Relaxed point defects in O2Sr2SeZn (R3m)

Each is one defect in a periodic cell, named by the atoms that it adds and removes. Nearby atoms may have rearranged, and its site needn't be the most stable one. Unless it was free, the lattice is the bulk crystal's, which may come from another functional.

One O vacancy (O15Se8Sr16Zn8, charge +2), loosely relaxed in r2SCAN:
47
Lattice="-7.764 -6.7238 0 7.764 -6.7238 0 1.941 -5.6032 9.0224" pbc="T T T"
O -1.929 -10.054 0.029
O 1.925 -10.046 0.019
O 3.891 -6.753 0.003
O -1.975 -3.371 0.018
O 1.978 -3.371 0.022
Sr -1.933 -7.781 0.892
Sr 1.915 -7.791 0.911
Sr -3.931 -4.53 0.88
Sr -0.005 -4.467 0.873
Sr 3.923 -4.524 0.897
Sr 0.002 -11.01 1.015
Sr -5.655 -7.959 1.025
Sr 5.655 -7.964 1.022
O -1.901 -12.335 2.626
O 1.901 -12.343 2.625
O -0.003 -2.185 2.62
O 0.003 -9.038 2.655
O -3.949 -8.929 2.673
O 3.946 -8.931 2.675
O -1.935 -5.621 2.706
O 1.94 -5.631 2.794
Sr 0 -13.439 3.804
Sr -1.974 -10.079 3.766
Sr 1.983 -10.101 3.771
Sr 5.842 -10.109 3.78
Sr -0.028 -6.771 3.764
Sr -3.876 -6.694 3.807
Sr 3.924 -6.713 3.798
Sr 1.914 -3.354 3.777
Se 1.933 -14.562 6.062
Se -0.015 -11.199 6.056
Se 3.888 -11.201 6.077
Se -1.944 -7.864 6.062
Se 5.84 -7.872 6.058
Se -3.844 -11.166 6.153
Se 7.719 -11.186 6.166
Se 1.947 -7.913 6.16
Zn 1.944 -5.62 6.474
Zn -1.889 -12.389 7.132
Zn 1.931 -12.31 7.125
Zn 0.03 -15.61 7.184
Zn 3.855 -15.588 7.174
Zn 5.756 -12.391 7.16
Zn -0.075 -9.006 7.175
Zn 3.975 -8.996 7.178
O -1.969 -12.356 8.997
O 1.941 -12.301 8.997

One O vacancy (O15Se8Sr16Zn8, charge +1, atomic moments summing to 0.4 μB), relaxed in r2SCAN:
47
Lattice="-7.764 -6.7238 0 7.764 -6.7238 0 1.941 -5.6032 9.0224" pbc="T T T"
O -1.933 -10.069 0.004
O 1.93 -10.065 0.006
Sr -1.932 -7.806 0.885
Sr 1.926 -7.805 0.889
Sr -3.903 -4.507 0.872
Sr -0.002 -4.474 0.883
Sr 3.894 -4.506 0.877
Sr -0.002 -11.073 0.961
Sr -5.704 -7.932 0.97
Sr 5.698 -7.925 0.969
O -1.922 -12.334 2.642
O 1.929 -12.338 2.646
O 0.004 -2.203 2.64
O -0.005 -9.023 2.652
O -3.949 -8.944 2.663
O 3.943 -8.936 2.668
O -1.935 -5.616 2.702
O 1.947 -5.622 2.717
Sr 0.005 -13.44 3.793
Sr -1.968 -10.082 3.763
Sr 1.969 -10.081 3.763
Sr 5.844 -10.103 3.786
Sr -3.869 -6.716 3.798
Sr 0.004 -6.741 3.774
Sr 3.888 -6.715 3.809
Sr 1.924 -3.381 3.798
Se -0.007 -11.196 6.045
Se 1.94 -14.568 6.08
Se -3.893 -11.207 6.11
Se 3.883 -11.205 6.059
Se 7.769 -11.223 6.117
Se -1.945 -7.86 6.058
Se 5.827 -7.855 6.067
Se 1.935 -7.849 6.11
Zn 0.008 -15.677 7.15
Zn 5.804 -12.353 7.126
Zn -1.926 -12.339 7.121
Zn 1.931 -12.311 7.123
Zn -0.022 -8.979 7.142
Zn 3.9 -8.969 7.134
Zn 3.876 -15.669 7.152
Zn 1.943 -5.614 7.16
O -1.956 -12.342 8.997
O 1.939 -12.305 8.996
O 5.83 -12.344 9.001
O -0.017 -8.966 9.016
O 3.896 -8.969 9.008

One Se vacancy (O16Se7Sr16Zn8, charge +2), loosely relaxed in r2SCAN:
47
Lattice="-7.764 -6.7238 0 7.764 -6.7238 0 1.941 -5.6032 9.0224" pbc="T T T"
O -3.881 -6.739 0.022
O 0.005 -6.696 0.01
Sr -5.861 -7.854 0.865
Sr -1.92 -7.859 0.902
Sr 1.951 -7.84 0.862
Sr 5.826 -7.836 0.864
Sr -3.881 -4.482 0.86
Sr -0.036 -11.236 0.979
Sr 0.054 -4.479 0.977
Sr 3.879 -4.424 0.967
O 3.882 -8.949 2.645
O -1.918 -12.319 2.688
O 1.928 -12.323 2.676
O -3.853 -8.978 2.727
O -0.031 -8.95 2.739
O -1.931 -5.627 2.728
O 1.942 -5.576 2.686
O 0.008 -2.257 2.686
Sr 0.01 -13.472 3.747
Sr -1.93 -10.133 3.742
Sr 1.944 -10.073 3.717
Sr 5.81 -10.091 3.745
Sr -3.926 -6.689 3.667
Sr 0.052 -6.696 3.709
Sr 3.898 -6.727 3.727
Sr 1.954 -3.34 3.785
Se 1.975 -14.541 6.041
Se 3.859 -11.26 6.024
Se -0.029 -11.197 6.048
Se 7.765 -11.25 6.025
Se 1.923 -7.83 6.025
Se -3.839 -11.2 6.053
Se 5.829 -7.849 6.054
Zn -0.008 -15.686 7.132
Zn 3.912 -8.972 7.119
Zn 1.943 -5.597 7.135
Zn 3.49 -15.92 7.248
Zn -1.927 -12.365 7.183
Zn 1.926 -12.318 7.175
Zn 5.81 -11.87 7.234
Zn 0.411 -9.188 7.247
O 1.936 -19.028 8.992
O 0.011 -15.708 8.994
O 3.864 -15.696 9.014
O 5.824 -12.291 9.007
O 0.026 -8.967 9.013
O 3.883 -8.983 8.981

One Se vacancy (O16Se7Sr16Zn8, charge -2), relaxed in r2SCAN:
47
Lattice="-7.764 -6.7238 0 7.764 -6.7238 0 1.941 -5.6032 9.0224" pbc="T T T"
O 1.893 -10.108 0.048
Sr -0.133 -4.399 0.676
Sr 1.929 -7.816 0.818
Sr 3.863 -4.462 0.811
Sr -0.042 -11.206 0.87
Sr -5.835 -7.811 0.871
Sr -1.93 -7.834 0.945
Sr 5.818 -7.797 0.891
Sr -3.917 -4.498 0.916
O 1.995 -12.381 2.723
O -1.881 -12.315 2.729
O 3.883 -8.994 2.731
O -3.809 -8.938 2.748
O -1.923 -5.611 2.704
O 1.963 -5.619 2.692
O 0.01 -2.23 2.653
O -0.056 -8.935 2.775
Sr 1.969 -3.365 3.74
Sr 1.951 -10.091 3.817
Sr 5.846 -10.084 3.792
Sr 3.89 -6.747 3.782
Sr 0.045 -13.463 3.851
Sr -1.934 -10.119 3.934
Sr -3.845 -6.714 3.857
Sr 0.047 -6.681 3.851
Se -3.941 -11.37 6.027
Se 7.843 -11.077 6.005
Se 2.165 -14.615 6.114
Se 4.004 -11.26 6.099
Se 0.048 -11.236 6.051
Se 1.826 -7.961 6.075
Se 5.853 -7.869 6.081
Zn 0.128 -15.626 7.101
Zn 6.129 -12.749 7.118
Zn -1.9 -12.272 7.106
Zn 1.981 -12.343 7.066
Zn 3.848 -8.986 7.066
Zn 1.87 -5.714 7.072
Zn -3.341 -9.126 7.199
Zn -1.01 -8.431 7.211
O 0.005 -15.644 8.987
O -1.926 -12.343 8.998
O 1.915 -12.302 8.969
O 5.826 -12.281 9.018
O -0.176 -8.852 8.961
O 3.857 -8.926 8.97
O 1.937 -5.592 8.967

One Se vacancy (O16Se7Sr16Zn8, charge +1, atomic moments summing to 0.3 μB), loosely relaxed in r2SCAN:
47
Lattice="-7.764 -6.7238 0 7.764 -6.7238 0 1.941 -5.6032 9.0224" pbc="T T T"
O 0 -6.715 0.008
Sr 0.003 -11.209 0.906
Sr -5.835 -7.854 0.886
Sr -1.938 -7.854 0.901
Sr 1.947 -7.838 0.897
Sr 5.831 -7.837 0.895
Sr -3.886 -4.499 0.892
Sr 0.006 -4.474 0.902
Sr 3.885 -4.467 0.914
O -1.928 -12.311 2.699
O 1.966 -12.33 2.695
O -3.859 -8.975 2.708
O -0.017 -8.969 2.709
O 3.884 -8.956 2.689
O -1.94 -5.619 2.718
O 1.931 -5.605 2.695
O 0.002 -2.255 2.685
Sr 0.013 -13.455 3.742
Sr -3.887 -6.726 3.75
Sr 0.018 -6.726 3.748
Sr -1.933 -10.1 3.779
Sr 1.946 -10.077 3.751
Sr 5.821 -10.088 3.76
Sr 3.892 -6.725 3.757
Sr 1.954 -3.358 3.761
Se 7.751 -11.243 6.048
Se 1.985 -14.56 6.066
Se 3.882 -11.253 6.054
Se -3.858 -11.18 6.071
Se -0.015 -11.185 6.07
Se 5.83 -7.854 6.058
Se 1.899 -7.85 6.07
Zn 0.009 -15.688 7.129
Zn 3.895 -8.972 7.123
Zn 1.947 -5.596 7.138
Zn 3.842 -15.715 7.154
Zn -1.937 -12.34 7.152
Zn 1.932 -12.324 7.166
Zn 5.819 -12.179 7.169
Zn 0.034 -8.997 7.155
O 0.01 -15.699 8.997
O 3.908 -15.674 9.001
O -5.818 -12.315 9.003
O -1.941 -12.339 9.018
O 5.828 -12.331 9.004
O -0.026 -8.952 9.003
O 3.886 -8.977 8.992

One Se vacancy (O16Se7Sr16Zn8, charge -1, atomic moments summing to 0.5 μB), relaxed in r2SCAN:
47
Lattice="-7.764 -6.7238 0 7.764 -6.7238 0 1.941 -5.6032 9.0224" pbc="T T T"
Sr -0.144 -4.398 0.685
Sr 3.864 -4.505 0.804
Sr 0.031 -11.188 0.855
Sr -1.941 -7.857 0.907
Sr -5.824 -7.842 0.875
Sr 1.934 -7.811 0.866
Sr 5.833 -7.794 0.931
Sr -3.909 -4.493 0.939
O -1.907 -12.352 2.725
O 1.991 -12.348 2.716
O -3.836 -8.946 2.724
O -0.021 -8.944 2.733
O -1.936 -5.614 2.699
O 1.987 -5.638 2.691
O 0.005 -2.228 2.672
O 3.885 -8.977 2.763
Sr 1.959 -3.383 3.74
Sr 0.043 -13.442 3.841
Sr -1.926 -10.136 3.825
Sr 1.948 -10.089 3.838
Sr 5.849 -10.093 3.798
Sr -3.862 -6.717 3.825
Sr 0.047 -6.685 3.787
Sr 3.89 -6.741 3.841
Se 7.804 -11.181 6.038
Se 2.121 -14.617 6.112
Se 3.974 -11.29 6.108
Se -3.886 -11.246 6.068
Se 0.009 -11.179 6.083
Se 1.814 -7.908 6.103
Se 5.858 -7.878 6.096
Zn 0.101 -15.7 7.118
Zn 6 -12.736 7.1
Zn -1.905 -12.304 7.124
Zn 1.939 -12.345 7.101
Zn 3.847 -8.987 7.073
Zn -3.396 -8.934 7.143
Zn 1.935 -5.658 7.108
Zn -0.874 -8.486 7.159
O -0.186 -8.845 8.93
O 0.019 -15.692 9.002
O 3.911 -15.666 9.01
O -5.808 -12.312 8.999
O -1.933 -12.332 9.013
O 1.914 -12.306 8.997
O 5.837 -12.344 8.976
O 3.856 -8.957 8.97

One Se vacancy (O16Se7Sr16Zn8, charge -3, atomic moments summing to 0.3 μB), loosely relaxed in r2SCAN:
47
Lattice="-7.764 -6.7238 0 7.764 -6.7238 0 1.941 -5.6032 9.0224" pbc="T T T"
O 1.87 -10.138 0.104
O 3.858 -6.609 0.167
Sr -0.11 -4.428 0.741
Sr 1.909 -7.849 0.845
Sr -0.066 -11.216 0.892
Sr -5.835 -7.817 0.887
Sr -1.92 -7.835 0.915
Sr 5.823 -7.804 0.881
Sr -3.884 -4.502 0.896
Sr 3.846 -4.373 0.853
O -3.891 -9 2.648
O -1.924 -5.554 2.629
O 1.997 -12.412 2.708
O -1.846 -12.31 2.73
O 0.032 -8.98 2.676
O 3.897 -8.998 2.734
O 1.926 -5.587 2.694
O 0.02 -2.224 2.674
Sr 3.879 -6.717 3.723
Sr 1.97 -10.121 3.779
Sr 5.848 -10.085 3.771
Sr -3.798 -6.766 3.834
Sr -0.008 -6.734 3.839
Sr 1.947 -3.378 3.771
Sr 0.058 -13.446 3.854
Sr -1.913 -10.043 3.932
Se -3.943 -11.358 6.013
Se 0.053 -11.218 6.047
Se 7.803 -11.111 6.014
Se 1.841 -7.966 6.019
Se 2.176 -14.622 6.12
Se 4.028 -11.29 6.108
Se 5.847 -7.857 6.057
Zn 3.834 -8.994 7.041
Zn 0.122 -15.635 7.068
Zn -1.904 -12.253 7.091
Zn 1.98 -12.338 7.057
Zn 1.862 -5.735 7.056
Zn -3.326 -9.094 7.243
Zn 6.108 -12.73 7.284
Zn -1.039 -8.355 7.285
O 3.833 -8.916 8.938
O 1.943 -5.604 8.949
O 0.005 -15.637 8.955
O -1.926 -12.358 8.984
O 1.919 -12.312 8.96
O -0.104 -8.884 9.003

One Sr vacancy (O16Se8Sr15Zn8, charge -2), loosely relaxed in r2SCAN:
47
Lattice="-7.764 -6.7238 0 7.764 -6.7238 0 1.941 -5.6032 9.0224" pbc="T T T"
O -0.001 -13.43 0.015
Sr -3.931 -4.506 0.82
Sr 3.928 -4.499 0.838
Sr -1.954 -7.841 0.924
Sr 1.949 -7.837 0.924
Sr 0.001 -4.451 0.86
Sr -0.004 -11.243 1.047
Sr -5.865 -7.821 1.036
Sr 5.865 -7.821 1.039
O -2.24 -12.12 2.53
O 2.252 -12.122 2.524
O 0.01 -2.592 2.528
O 0.003 -8.994 2.721
O -3.896 -8.925 2.701
O 3.898 -8.919 2.711
O -1.926 -5.668 2.709
O 1.943 -5.671 2.705
Sr 5.866 -10.09 3.735
Sr 1.911 -3.373 3.741
Sr -1.953 -10.119 3.803
Sr 1.964 -10.119 3.803
Sr -3.923 -6.691 3.784
Sr 0.01 -6.736 3.778
Sr 3.944 -6.692 3.795
Se 1.913 -14.562 5.995
Se 5.855 -7.863 6.022
Se -3.888 -11.205 6.101
Se -0.01 -11.203 6.086
Se 3.889 -11.2 6.117
Se 7.756 -11.209 6.087
Se -1.969 -7.869 6.068
Se 1.942 -7.839 6.09
Zn 3.772 -15.65 7.135
Zn 0.032 -15.649 7.126
Zn -1.925 -12.384 7.115
Zn 1.907 -12.365 7.122
Zn 5.83 -12.376 7.129
Zn 3.952 -8.896 7.143
Zn -0.015 -8.983 7.151
Zn 1.937 -5.604 7.166
O 0.063 -15.671 8.998
O 3.816 -15.668 9.008
O -1.962 -12.389 8.992
O 1.939 -12.367 9.002
O 5.849 -12.381 8.999
O -0.017 -8.898 9.021
O 3.899 -8.906 9.014

One Zn vacancy (O16Se8Sr16Zn7, charge -2), loosely relaxed in r2SCAN:
47
Lattice="-7.764 -6.7238 0 7.764 -6.7238 0 1.941 -5.6032 9.0224" pbc="T T T"
Sr -5.848 -7.769 0.776
Sr -0.064 -4.552 0.789
Sr 3.953 -4.524 0.801
Sr -0.005 -11.188 0.908
Sr -1.969 -7.851 0.92
Sr 1.953 -7.846 0.944
Sr 5.845 -7.845 0.933
Sr -3.882 -4.456 0.904
O 1.937 -3.365 0.943
O -1.975 -12.295 2.67
O 1.939 -12.318 2.67
O 0.018 -9.01 2.705
O 3.862 -8.995 2.678
O -3.674 -8.846 2.742
O 1.954 -5.843 2.749
O -1.901 -5.567 2.661
O 7.558 -8.832 2.751
Sr 1.94 -3.359 3.37
Sr -0.037 -13.429 3.82
Sr -1.928 -10.084 3.815
Sr 1.962 -10.088 3.829
Sr 5.797 -10.068 3.841
Sr 0.022 -6.759 3.831
Sr 3.892 -6.769 3.845
Sr -3.851 -6.676 3.793
Se 1.959 -14.628 5.976
Se -3.901 -11.196 6.034
Se 7.763 -11.175 6.02
Se 0.022 -11.192 6.103
Se 3.879 -11.174 6.106
Se -1.952 -7.868 6.084
Se 1.976 -7.867 6.093
Se 5.777 -7.857 6.104
Zn 3.863 -15.704 7.121
Zn -0.029 -15.627 7.064
Zn -1.938 -12.367 7.083
Zn 2.018 -12.395 7.08
Zn 5.791 -12.31 7.086
Zn 0.051 -8.902 7.111
Zn 1.895 -5.638 7.056
O 9.651 -12.276 8.944
O 0.045 -15.656 8.951
O 3.875 -15.694 8.999
O 1.949 -12.417 8.965
O 5.829 -12.377 8.971
O -1.913 -12.281 8.972
O -0.03 -8.934 8.993

One interstitial O atom (O17Se8Sr16Zn8, charge -2), loosely relaxed in r2SCAN:
49
Lattice="-7.764 -6.7238 0 7.764 -6.7238 0 1.941 -5.6032 9.0224" pbc="T T T"
O -1.943 -10.243 0.022
O 0.067 -6.68 0.009
O -3.973 -6.631 0.016
O 3.867 -6.745 0.098
Sr -1.969 -7.88 0.51
Sr 3.743 -4.455 0.934
Sr 0.109 -11.211 0.962
Sr -5.833 -7.891 0.988
Sr 1.929 -7.918 1.002
Sr 5.856 -7.779 0.971
Sr -0.082 -4.454 0.96
Sr -3.789 -4.409 0.962
O -4.333 -9.251 2.61
O 0.428 -9.275 2.636
O -1.943 -5.077 2.643
O -1.909 -12.39 2.715
O 1.953 -12.379 2.699
O 3.919 -8.893 2.737
O 7.724 -8.853 2.738
O 1.91 -5.625 2.671
O -1.946 -7.86 2.776
Sr -1.923 -9.968 3.585
Sr -3.755 -6.826 3.63
Sr -0.133 -6.816 3.617
Sr 0.034 -13.39 3.836
Sr 3.865 -6.668 3.757
Sr 2.102 -10.188 3.872
Sr 5.832 -9.91 3.911
Sr 1.771 -3.44 3.863
Se -3.898 -11.18 6.022
Se 1.935 -7.824 6
Se 1.918 -14.57 6.13
Se 3.95 -11.253 6.129
Se 7.724 -11.299 6.125
Se -0.01 -11.192 6.123
Se -1.947 -7.845 6.122
Se 5.836 -7.793 6.198
Zn 3.901 -15.686 7.129
Zn 3.823 -8.965 7.106
Zn 0.015 -8.913 7.114
Zn 1.973 -5.621 7.149
Zn 0.016 -15.82 7.171
Zn 1.988 -12.282 7.159
Zn -2.026 -12.234 7.168
Zn 5.828 -12.4 7.262
O 3.94 -15.703 8.986
O -5.791 -12.337 9.009
O 3.783 -8.955 8.964
O 0.028 -8.864 8.975

One interstitial O atom (O17Se8Sr16Zn8, charge -1, atomic moments summing to 0.9 μB), loosely relaxed in r2SCAN:
49
Lattice="-7.764 -6.7238 0 7.764 -6.7238 0 1.941 -5.6032 9.0224" pbc="T T T"
O 0.003 -13.446 0.008
O 1.936 -10.072 0.024
O -3.977 -6.647 0.025
O 3.867 -6.719 0.067
Sr -1.943 -7.874 0.379
Sr -0.074 -4.461 0.933
Sr 3.782 -4.449 0.947
Sr 0.03 -11.223 0.959
Sr -5.859 -7.886 0.975
Sr 1.939 -7.849 0.988
Sr 5.832 -7.796 0.966
Sr -3.848 -4.417 0.964
O -1.914 -12.356 2.725
O 1.991 -12.366 2.725
O 0.306 -9.177 2.728
O -4.223 -9.148 2.662
O 3.88 -8.899 2.738
O 7.723 -8.885 2.728
O -1.652 -8.048 2.687
O 1.917 -5.627 2.7
O -1.952 -5.219 2.667
Sr -3.681 -6.843 3.551
Sr -2 -10.073 3.742
Sr -0.075 -6.716 3.731
Sr 0.045 -13.411 3.819
Sr 3.873 -6.679 3.79
Sr 1.811 -3.408 3.837
Sr 2.079 -10.182 3.878
Sr 5.813 -9.95 3.865
Se 1.928 -7.835 6.043
Se 1.934 -14.555 6.094
Se 7.73 -11.274 6.094
Se -3.93 -11.172 6.068
Se -0.018 -11.201 6.13
Se 3.958 -11.237 6.073
Se -1.99 -7.839 6.124
Se 5.824 -7.797 6.168
Zn 0.019 -15.8 7.111
Zn 2.026 -12.28 7.113
Zn 3.846 -8.98 7.123
Zn -0.023 -8.922 7.125
Zn 3.858 -15.669 7.183
Zn 5.823 -12.361 7.227
Zn -2.05 -12.236 7.169
Zn 1.941 -5.618 7.167
O -0.006 -15.838 8.986
O 2.03 -12.273 8.987
O 3.81 -8.964 8.986
O -0.009 -8.889 8.991

One interstitial Se atom (O16Se9Sr16Zn8, charge -2), loosely relaxed in r2SCAN:
49
Lattice="-7.764 -6.7238 0 7.764 -6.7238 0 1.941 -5.6032 9.0224" pbc="T T T"
O 1.938 -10.075 0.019
O 2.108 -3.407 0.12
Sr -1.891 -8.02 0.603
Sr -3.824 -4.553 0.679
Sr 0.119 -4.562 0.69
Sr 5.842 -7.899 0.888
Sr 0.082 -11.309 1.035
Sr -5.89 -7.885 0.984
Sr 2.086 -7.871 1.015
Sr 3.989 -4.585 1.023
O 4.121 -8.414 2.607
Se -1.583 -5.934 2.557
O -0.039 -2.289 2.618
O 1.494 -12.704 2.692
O -3.944 -9.077 2.702
O 0.183 -9.141 2.731
O 2.12 -5.67 2.743
O -1.927 -12.174 2.763
O 3.759 -11.19 2.969
Sr 5.589 -10.028 3.732
Sr -1.913 -9.945 3.747
Sr -4.121 -6.694 3.732
Sr 1.851 -3.424 3.677
Sr -0.219 -13.605 3.836
Sr 1.941 -10.368 3.875
Sr 4.014 -6.58 3.932
Sr 0.482 -7.041 3.961
Se 1.923 -14.673 6.034
Se 7.8 -11.328 5.972
Se -0.027 -11.303 6.122
Se -3.869 -11.155 6.115
Se -1.918 -7.889 6.083
Se 3.938 -11.263 6.209
Se 2.125 -7.972 6.24
Se 5.882 -7.962 6.195
Zn 0.088 -15.927 7.127
Zn -2.018 -12.411 7.13
Zn 2.004 -12.438 7.067
Zn 5.89 -12.384 7.125
Zn 0.024 -9.014 7.08
Zn 1.966 -5.617 7.123
Zn 3.875 -15.649 7.182
Zn 4.051 -9.082 7.286
O 2.064 -12.477 8.919
O 0.1 -8.983 8.942
O 0.085 -15.914 8.987
O -1.989 -12.472 8.991
O 5.89 -12.342 8.976
O 1.957 -5.622 8.974

One interstitial Se atom (O16Se9Sr16Zn8, charge -1, atomic moments summing to 0.7 μB), loosely relaxed in r2SCAN:
49
Lattice="-7.764 -6.7238 0 7.764 -6.7238 0 1.941 -5.6032 9.0224" pbc="T T T"
O 1.918 -10.085 0.028
O 2.112 -3.369 0.089
Sr -1.94 -8.031 0.594
Sr -3.826 -4.538 0.579
Sr 0.126 -4.51 0.675
Sr 5.81 -7.888 0.948
Sr 0.061 -11.321 1.006
Sr 1.995 -7.856 0.982
Sr -5.861 -7.847 0.96
Sr 3.951 -4.589 1.021
Se -1.683 -5.86 2.553
O 1.618 -12.597 2.687
O -1.941 -12.269 2.748
O -3.929 -9.081 2.719
O 0.18 -9.135 2.738
O 3.908 -8.613 2.713
O 2.05 -5.675 2.735
O -0.037 -2.25 2.682
O 4.129 -11.429 2.94
Sr 2.174 -10.292 3.656
Sr 1.862 -3.439 3.713
Sr -1.886 -10.021 3.752
Sr 5.727 -9.949 3.833
Sr -4.113 -6.842 3.84
Sr -0.127 -13.522 3.855
Sr 3.963 -6.627 3.908
Sr 0.417 -7.047 3.982
Se 7.782 -11.339 6.014
Se 1.888 -14.665 6.104
Se -3.89 -11.173 6.104
Se 0.017 -11.228 6.056
Se -1.933 -7.906 6.091
Se 3.917 -11.253 6.198
Se 2.122 -7.966 6.204
Se 5.893 -7.916 6.171
Zn -1.965 -12.356 7.06
Zn 1.959 -12.39 7.079
Zn 5.852 -12.401 7.149
Zn 0.058 -8.97 7.08
Zn 1.96 -5.663 7.143
Zn 0.046 -15.927 7.152
Zn 3.851 -15.669 7.181
Zn 4.054 -9.056 7.251
O -1.974 -12.444 8.927
O 1.986 -12.425 8.941
O 0.1 -8.944 8.948
O 0.051 -15.922 9.014
O 5.853 -12.369 9.007
O 1.921 -5.659 8.998

One interstitial Sr atom (O16Se8Sr17Zn8, charge +2), loosely relaxed in r2SCAN:
49
Lattice="-7.764 -6.7238 0 7.764 -6.7238 0 1.941 -5.6032 9.0224" pbc="T T T"
Sr 3.886 -8.949 0.007
Sr 0.02 -11.158 0.886
Sr -5.78 -7.923 0.895
Sr -1.992 -7.925 0.91
Sr 3.863 -4.454 0.886
Sr -0.019 -4.42 0.908
Sr 1.553 -7.602 1.07
Sr 6.214 -7.609 1.078
Sr -3.886 -4.918 1.107
O 3.887 -8.948 2.556
O -1.828 -12.372 2.668
O 2.034 -12.348 2.712
O -3.901 -8.998 2.692
O 0.011 -8.879 2.661
O -2.039 -5.619 2.718
O 1.846 -5.648 2.671
O -0.004 -2.164 2.663
Sr -1.925 -10.098 3.74
Sr 1.963 -10.068 3.74
Sr 3.904 -6.713 3.715
Sr 5.805 -10.071 3.756
Sr 1.92 -3.382 3.774
Sr 0.091 -13.417 3.9
Sr -3.882 -6.798 3.914
Sr -0.086 -6.679 3.893
Se -3.859 -11.236 5.982
Se -0.014 -11.193 6.022
Se 5.816 -7.876 6.016
Se 1.983 -7.829 6.013
Se 1.91 -14.583 6.121
Se 3.838 -11.182 6.053
Se 7.783 -11.19 6.072
Se -1.942 -7.87 6.074
Zn 3.773 -15.812 7.067
Zn -0.045 -15.692 7.145
Zn -1.94 -12.371 7.061
Zn 1.896 -12.3 7.111
Zn 5.8 -12.164 7.061
Zn 0.16 -9.018 7.056
Zn 3.893 -8.953 7.127
Zn 1.991 -5.602 7.087
O -1.941 -12.472 8.927
O -0.007 -15.731 9.015
O 3.874 -15.715 8.971
O 5.8 -12.267 8.972
O -5.646 -12.24 8.952
O 1.756 -12.227 8.977
O 3.868 -8.997 8.996
O 0.055 -8.926 8.959

One interstitial Zn atom (O16Se8Sr16Zn9, charge +2), relaxed in r2SCAN:
49
Lattice="-7.764 -6.7238 0 7.764 -6.7238 0 1.941 -5.6032 9.0224" pbc="T T T"
O 0.085 -13.381 0.016
O -1.92 -10.171 0.035
O -3.888 -6.731 0.019
O -0.089 -6.653 0.02
O 1.919 -3.443 0.029
Sr 0.144 -11.133 0.837
Sr 3.872 -4.609 0.838
Sr -0.145 -4.394 0.834
Sr -5.792 -7.909 0.888
Sr -1.984 -7.905 0.89
Sr 1.76 -7.709 1.067
Sr 6.008 -7.712 1.073
Sr -3.882 -4.644 1.116
O 0.038 -8.939 2.648
O -1.936 -12.397 2.674
O 1.963 -12.264 2.693
O -3.885 -8.969 2.674
O 3.886 -8.958 2.749
O 1.963 -5.652 2.663
O -1.981 -5.545 2.702
O -0.035 -2.23 2.653
Sr -1.933 -10.129 3.681
Sr 1.948 -3.382 3.711
Sr 0.047 -13.427 3.803
Sr 1.951 -10.047 3.837
Sr -3.906 -6.745 3.802
Sr -0.023 -6.674 3.773
Sr 3.895 -6.745 3.837
Sr 5.812 -10.052 3.858
Se -1.939 -7.87 5.928
Se 1.91 -14.566 6.1
Se -3.883 -11.226 6.06
Se -0.017 -11.237 6.069
Se 3.852 -11.21 6.106
Se 7.801 -11.192 6.082
Se 1.959 -7.827 6.116
Se 5.829 -7.838 6.138
Zn 3.795 -15.75 6.998
Zn 5.835 -12.231 6.983
Zn 0.083 -9.033 6.995
Zn -0.014 -15.689 7.181
Zn -1.954 -12.313 7.175
Zn 1.927 -12.328 7.173
Zn 3.901 -8.971 7.175
Zn 1.947 -5.6 7.17
Zn 5.824 -14.555 8.429
O 4.165 -15.505 8.89
O 5.829 -12.643 8.884
O -0.283 -8.786 8.89

One interstitial Zn atom (O16Se8Sr16Zn9, charge +1, atomic moments summing to 0.5 μB), loosely relaxed in r2SCAN:
49
Lattice="-7.764 -6.7238 0 7.764 -6.7238 0 1.941 -5.6032 9.0224" pbc="T T T"
O -1.921 -10.167 0.037
O -7.673 -6.656 0.001
O -3.888 -6.736 0.014
O -0.1 -6.658 0.012
O 1.915 -3.438 0.024
Sr 3.866 -4.607 0.849
Sr -0.14 -4.401 0.848
Sr 0.145 -11.136 0.85
Sr -5.796 -7.906 0.88
Sr -1.986 -7.903 0.895
Sr 1.752 -7.714 1.065
Sr 6.015 -7.711 1.078
Sr -3.885 -4.639 1.121
O -3.92 -8.972 2.649
O 0.045 -8.944 2.629
O 1.958 -5.648 2.639
O -1.921 -12.384 2.662
O 1.963 -12.285 2.683
O -1.981 -5.535 2.678
O -0.02 -2.215 2.653
O 3.892 -8.965 2.795
Sr -1.944 -10.105 3.677
Sr 1.943 -3.396 3.714
Sr 0.046 -13.422 3.809
Sr 1.951 -10.06 3.82
Sr 5.819 -10.059 3.848
Sr -3.884 -6.763 3.807
Sr -0.045 -6.678 3.772
Sr 3.901 -6.735 3.811
Se -1.938 -7.872 5.867
Se -3.869 -11.219 6.032
Se 1.918 -14.575 6.087
Se -0.021 -11.227 6.059
Se 3.852 -11.213 6.092
Se 7.804 -11.201 6.067
Se 1.947 -7.828 6.103
Se 5.83 -7.845 6.139
Zn 3.814 -15.746 7.028
Zn 5.833 -12.229 7.042
Zn 0.064 -9.019 7.034
Zn -0.005 -15.711 7.179
Zn -1.956 -12.296 7.167
Zn 1.926 -12.326 7.162
Zn 3.888 -8.975 7.167
Zn 1.964 -5.583 7.153
Zn 5.821 -14.55 8.432
O 4.141 -15.525 8.933
O -0.259 -8.798 8.941
O 5.832 -12.616 8.954
